Relaxed crystal structures

Ti2Re (I4/mmm), relaxed in PBEsol:
{"group": "I4/mmm", "cell": {"a": 3.129, "c": 9.47}, "sites": [["Re", "2a", 0, 0, 0], ["Ti", "4e", 0, 0, 0.3473]]}
